Relaxed structures from a DFT study of Al(N(CH3)2)2F adsorbed on Al/Ir-terminated IrAl(110)

They can include metastable forms and reference structures, such as a clean host or a free molecule. Learned potentials proposed many of the starting structures, and made any amorphous part.

A slab (Al33C4FH12Ir32N2), relaxed in rev-vdW-DF2 with the first 32 atoms held:
84
Lattice="10.4141 0 0 -3.4714 9.8185 0 0 0 25" pbc="T T F"
Ir 0.868 1.227 6
Al 3.471 1.227 6
Ir 6.075 1.227 6
Al 8.678 1.227 6
Al 0 3.682 6
Ir 2.603 3.682 6
Al 5.207 3.682 6
Ir 7.81 3.682 6
Ir -0.868 6.136 6
Al 1.736 6.136 6
Ir 4.339 6.136 6
Al 6.943 6.136 6
Al -1.736 8.591 6
Ir 0.868 8.591 6
Al 3.471 8.591 6
Ir 6.075 8.591 6
Al 0 0 8.126
Ir 2.603 0 8.126
Al 5.207 0 8.126
Ir 7.81 0 8.126
Ir -0.868 2.455 8.126
Al 1.736 2.455 8.126
Ir 4.339 2.455 8.126
Al 6.943 2.455 8.126
Al -1.736 4.909 8.126
Ir 0.868 4.909 8.126
Al 3.471 4.909 8.126
Ir 6.075 4.909 8.126
Ir -2.603 7.364 8.126
Al 0 7.364 8.126
Ir 2.603 7.364 8.126
Al 5.207 7.364 8.126
Ir 0.866 1.229 10.194
Ir 6.073 1.227 10.193
Ir 2.6 3.682 10.209
Ir 7.801 3.689 10.19
Ir -0.868 6.138 10.193
Ir 4.327 6.145 10.202
Ir 0.892 8.574 10.197
Ir 6.074 8.594 10.209
Al 3.472 1.218 10.259
Al 8.68 1.235 10.256
Al -0.007 3.678 10.256
Al 5.189 3.691 10.279
Al 1.75 6.125 10.29
Al 6.928 6.15 10.279
Al -1.727 8.594 10.259
Al 3.487 8.582 10.29
Ir 7.813 0.035 12.257
Ir 4.321 2.43 12.267
Ir 9.53 2.466 12.265
Ir 0.836 4.895 12.256
Ir 6.024 4.945 12.267
Ir -2.586 7.389 12.267
Ir -0.857 9.811 12.265
Ir 2.63 7.345 12.359
Al 0.015 0.022 12.476
Al 1.721 2.433 12.476
Al 6.925 2.487 12.473
Al 8.641 4.915 12.472
Al 0.034 7.381 12.509
Al 1.731 9.78 12.51
Al 3.442 4.837 12.88
Al 5.264 7.414 12.879
Al 3.234 6.918 14.765
N 3.224 4.96 14.892
H 1.086 5.081 14.854
N 5.078 7.578 14.89
H 4.252 9.554 14.858
H 5.226 4.313 15.218
H 6.353 5.903 15.209
H 1.734 3.483 15.311
H 5.976 9.474 15.31
C 1.891 4.572 15.414
C 5.002 8.964 15.415
H 3.984 3.124 15.635
H 7.064 7.469 15.63
C 4.232 4.2 15.664
C 6.131 6.878 15.659
F 2.369 7.532 16.075
H 1.799 4.845 16.479
H 4.717 8.958 16.481
H 4.258 4.525 16.719
H 5.835 6.742 16.714

A slab (Al33C4FH12Ir32N2), relaxed in rev-vdW-DF2 with the first 32 atoms held:
84
Lattice="10.4141 0 0 -3.4714 9.8185 0 0 0 25" pbc="T T F"
Ir 0.868 1.227 6
Al 3.471 1.227 6
Ir 6.075 1.227 6
Al 8.678 1.227 6
Al 0 3.682 6
Ir 2.603 3.682 6
Al 5.207 3.682 6
Ir 7.81 3.682 6
Ir -0.868 6.136 6
Al 1.736 6.136 6
Ir 4.339 6.136 6
Al 6.943 6.136 6
Al -1.736 8.591 6
Ir 0.868 8.591 6
Al 3.471 8.591 6
Ir 6.075 8.591 6
Al 0 0 8.126
Ir 2.603 0 8.126
Al 5.207 0 8.126
Ir 7.81 0 8.126
Ir -0.868 2.455 8.126
Al 1.736 2.455 8.126
Ir 4.339 2.455 8.126
Al 6.943 2.455 8.126
Al -1.736 4.909 8.126
Ir 0.868 4.909 8.126
Al 3.471 4.909 8.126
Ir 6.075 4.909 8.126
Ir -2.603 7.364 8.126
Al 0 7.364 8.126
Ir 2.603 7.364 8.126
Al 5.207 7.364 8.126
Ir 0.866 1.23 10.195
Ir 6.06 1.238 10.192
Ir 2.619 3.672 10.192
Ir 7.817 3.686 10.203
Ir -0.869 6.13 10.195
Ir 4.341 6.144 10.203
Ir 0.87 8.591 10.196
Ir 6.068 8.589 10.196
Al 3.466 1.22 10.293
Al 8.671 1.228 10.275
Al 0.016 3.671 10.277
Al 5.22 3.7 10.253
Al 1.738 6.13 10.274
Al 6.946 6.141 10.275
Al -1.742 8.584 10.252
Al 3.455 8.603 10.278
Ir 7.776 0.002 12.273
Ir -0.85 2.451 12.282
Ir 4.342 2.459 12.301
Ir 0.88 4.878 12.272
Ir 6.079 4.916 12.269
Ir -2.596 7.376 12.274
Ir 2.593 7.379 12.281
Ir -0.889 9.794 12.252
Al 10.394 0.009 12.474
Al 6.924 2.432 12.483
Al -1.73 4.917 12.497
Al 3.457 4.885 12.48
Al 0.013 7.349 12.471
Al 5.211 7.371 12.497
Al 5.197 0.001 12.96
Al 1.741 2.45 12.961
Al 4.052 2.045 14.722
N 4.909 0.277 14.952
N 2.102 2.294 14.954
H 1.445 0.274 15.106
H -0.287 8.851 15.071
H 2.433 4.389 15.232
H 6.797 1.232 15.257
C 1.311 1.236 15.62
H 0.235 1.487 15.591
H 0.78 3.837 15.606
H 1.232 8.064 15.567
C 0.665 9.012 15.598
H 3.299 9.308 15.633
C 6.189 0.426 15.692
C 1.849 3.57 15.675
F 4.726 2.979 15.959
H 5.998 0.676 16.748
H 1.613 1.125 16.677
H 2.14 3.479 16.733
H 0.454 9.256 16.655

A slab (Al33C4FH12Ir32N2), relaxed in rev-vdW-DF2 with the first 32 atoms held:
84
Lattice="10.4141 0 0 -3.4714 9.8185 0 0 0 25" pbc="T T F"
Ir 0.868 1.227 6
Al 3.471 1.227 6
Ir 6.075 1.227 6
Al 8.678 1.227 6
Al 0 3.682 6
Ir 2.603 3.682 6
Al 5.207 3.682 6
Ir 7.81 3.682 6
Ir -0.868 6.136 6
Al 1.736 6.136 6
Ir 4.339 6.136 6
Al 6.943 6.136 6
Al -1.736 8.591 6
Ir 0.868 8.591 6
Al 3.471 8.591 6
Ir 6.075 8.591 6
Al 0 0 8.126
Ir 2.603 0 8.126
Al 5.207 0 8.126
Ir 7.81 0 8.126
Ir -0.868 2.455 8.126
Al 1.736 2.455 8.126
Ir 4.339 2.455 8.126
Al 6.943 2.455 8.126
Al -1.736 4.909 8.126
Ir 0.868 4.909 8.126
Al 3.471 4.909 8.126
Ir 6.075 4.909 8.126
Ir -2.603 7.364 8.126
Al 0 7.364 8.126
Ir 2.603 7.364 8.126
Al 5.207 7.364 8.126
Ir 0.846 1.234 10.194
Ir 6.076 1.222 10.194
Ir 2.572 3.7 10.21
Al 5.206 3.678 10.232
Ir 7.826 3.675 10.209
Ir -0.832 6.105 10.232
Ir 4.328 6.149 10.18
Ir 0.876 8.589 10.195
Ir 6.073 8.595 10.194
Al 3.467 1.22 10.268
Al 8.678 1.229 10.286
Al 1.73 6.14 10.32
Al 6.959 6.134 10.278
Al -1.733 8.588 10.251
Al 3.478 8.601 10.26
Al -0.012 3.696 10.355
Ir 4.343 2.478 12.245
Ir 6.024 4.895 12.233
Ir 7.808 0.001 12.282
Ir -2.591 7.394 12.263
Ir 2.638 7.425 12.283
Ir -0.88 9.788 12.266
Al 1.739 2.384 12.394
Ir -0.851 2.495 12.398
Al 3.47 4.95 12.413
Al 5.188 0.033 12.521
Al 6.96 2.454 12.466
Ir 0.87 4.925 12.481
Al 0.006 7.36 12.455
Al 5.236 7.371 12.501
Al -0.012 0.035 12.567
Al 8.498 4.936 12.88
Al -0.433 3.501 14.688
N 1.165 4.599 14.702
H 2.232 2.728 14.802
N 8.457 4.697 14.897
H 7.389 2.839 15.042
H 3.263 4.172 14.951
H 0.519 6.589 15.13
H -1.395 6.745 15.143
C 2.269 3.754 15.205
H 6.38 4.305 15.242
H 2.267 6.339 15.238
C 1.285 5.875 15.438
C 7.367 3.86 15.459
C -1.98 5.969 15.651
H 7.398 6.345 15.704
F -0.331 2.515 16.055
H 2.192 3.67 16.303
H 1.194 5.692 16.525
H 7.496 3.762 16.551
H -1.603 5.835 16.68

A slab (Al33C4FH12Ir32N2), relaxed in rev-vdW-DF2 with the first 32 atoms held:
84
Lattice="10.4141 0 0 -3.4714 9.8185 0 0 0 25" pbc="T T F"
Ir 0.868 1.227 6
Al 3.471 1.227 6
Ir 6.075 1.227 6
Al 8.678 1.227 6
Al 0 3.682 6
Ir 2.603 3.682 6
Al 5.207 3.682 6
Ir 7.81 3.682 6
Ir -0.868 6.136 6
Al 1.736 6.136 6
Ir 4.339 6.136 6
Al 6.943 6.136 6
Al -1.736 8.591 6
Ir 0.868 8.591 6
Al 3.471 8.591 6
Ir 6.075 8.591 6
Al 0 0 8.126
Ir 2.603 0 8.126
Al 5.207 0 8.126
Ir 7.81 0 8.126
Ir -0.868 2.455 8.126
Al 1.736 2.455 8.126
Ir 4.339 2.455 8.126
Al 6.943 2.455 8.126
Al -1.736 4.909 8.126
Ir 0.868 4.909 8.126
Al 3.471 4.909 8.126
Ir 6.075 4.909 8.126
Ir -2.603 7.364 8.126
Al 0 7.364 8.126
Ir 2.603 7.364 8.126
Al 5.207 7.364 8.126
Ir 0.879 1.223 10.186
Ir 6.073 1.227 10.197
Al 8.675 1.226 10.244
Ir 2.605 3.68 10.193
Ir 7.798 3.695 10.211
Al 1.735 6.141 10.249
Ir 4.351 6.122 10.192
Ir -0.907 6.157 10.229
Ir 0.863 8.597 10.194
Ir 6.106 8.568 10.213
Al 3.476 1.233 10.261
Al -0.006 3.69 10.278
Al 5.203 3.671 10.275
Al 6.953 6.135 10.335
Al -1.731 8.592 10.32
Al 3.471 8.589 10.274
Ir 9.54 2.412 12.247
Ir 7.829 0.015 12.261
Ir 2.644 0.05 12.288
Ir 4.331 2.447 12.278
Ir 0.898 4.938 12.258
Ir 2.581 7.351 12.267
Al 0.03 0.014 12.444
Ir 6.078 4.925 12.361
Al 5.142 7.352 12.423
Al 1.724 2.485 12.511
Al 6.935 2.474 12.521
Al 3.497 4.913 12.536
Al -0.002 7.382 12.456
Ir 7.802 7.373 12.466
Al 1.77 9.816 12.526
Al -1.654 4.819 12.694
F 8.56 4.787 14.572
Al 6.868 5.501 14.644
N 7.58 7.326 14.707
H 5.592 8.111 14.894
H -0.788 6.841 15.091
H 6.888 9.323 15.089
H 4.468 3.936 15.249
H -1.177 8.59 15.163
C 6.607 8.271 15.29
C -1.545 7.575 15.394
C 4.779 4.282 16.246
N 6.005 5.049 16.166
H 6.567 8.136 16.386
H -1.68 7.498 16.489
H 3.946 4.873 16.68
H 4.906 3.382 16.883
H 7.442 5.973 17.413
C 6.478 5.447 17.477
H 5.759 6.116 17.997
H 6.63 4.567 18.135

A slab (Al33C4FH12Ir32N2), relaxed in rev-vdW-DF2 with the first 32 atoms held:
84
Lattice="10.4141 0 0 -3.4714 9.8185 0 0 0 25" pbc="T T F"
Ir 0.868 1.227 6
Al 3.471 1.227 6
Ir 6.075 1.227 6
Al 8.678 1.227 6
Al 0 3.682 6
Ir 2.603 3.682 6
Al 5.207 3.682 6
Ir 7.81 3.682 6
Ir -0.868 6.136 6
Al 1.736 6.136 6
Ir 4.339 6.136 6
Al 6.943 6.136 6
Al -1.736 8.591 6
Ir 0.868 8.591 6
Al 3.471 8.591 6
Ir 6.075 8.591 6
Al 0 0 8.126
Ir 2.603 0 8.126
Al 5.207 0 8.126
Ir 7.81 0 8.126
Ir -0.868 2.455 8.126
Al 1.736 2.455 8.126
Ir 4.339 2.455 8.126
Al 6.943 2.455 8.126
Al -1.736 4.909 8.126
Ir 0.868 4.909 8.126
Al 3.471 4.909 8.126
Ir 6.075 4.909 8.126
Ir -2.603 7.364 8.126
Al 0 7.364 8.126
Ir 2.603 7.364 8.126
Al 5.207 7.364 8.126
Ir 0.885 1.216 10.193
Ir 6.077 1.229 10.203
Ir 2.604 3.684 10.195
Ir 7.814 3.682 10.2
Ir -0.869 6.133 10.206
Ir 4.337 6.139 10.191
Ir 0.854 8.599 10.204
Ir 6.072 8.591 10.195
Al 3.492 1.228 10.275
Al 8.684 1.228 10.266
Al 0.001 3.675 10.267
Al 5.212 3.687 10.266
Al 1.724 6.145 10.272
Al 6.939 6.13 10.262
Al -1.733 8.575 10.28
Al 3.457 8.603 10.279
Ir 2.62 -0.001 12.315
Ir 7.812 0.015 12.276
Ir -0.861 2.446 12.273
Ir 4.352 2.468 12.265
Ir 0.861 4.902 12.271
Ir 6.07 4.917 12.275
Ir 7.791 7.339 12.263
Ir 2.573 7.385 12.262
Al 0.017 0.001 12.491
Al 1.735 2.439 12.489
Al 6.95 2.461 12.494
Al 3.466 4.926 12.49
Al 8.675 4.894 12.517
Al 5.186 7.367 12.489
Al -0.01 7.322 12.743
Al 5.247 0.022 12.913
F -0.156 7.558 14.663
Al -0.383 9.355 14.7
N 4.958 0.037 14.933
H 4.537 2.125 14.989
H 2.244 7.887 15.236
C 5.126 1.373 15.543
H 6.184 1.689 15.506
H 3.384 9.197 15.635
H 0.592 1.609 15.747
C 2.325 8.888 15.681
H 6.857 9.036 15.843
H 2.306 2.032 16.002
N -1.558 9.771 16.021
H -2.303 7.797 16.144
C 1.518 1.322 16.294
C -2.603 8.828 16.379
H 4.8 1.361 16.598
H 2.013 8.84 16.739
H 1.315 1.468 17.373
H -2.826 8.882 17.463
